Relaxed crystal structures

Ti4CO5 (C2), relaxed in r2SCAN:
{"group": "C2", "cell": {"a": 8.714, "b": 5.213, "c": 5.614, "beta": 124.34}, "sites": [["Ti", "4c", 0.0928, 0.0227, 0.2902], ["Ti", "4c", 0.409, 0, 0.1916], ["C", "2a", 0, 0.308, 0], ["O", "4c", 0.8445, 0.8433, -0.0042], ["O", "2b", 0, 0.2034, 0.5], ["O", "4c", 0.6521, 0.1572, 0.4993]]}
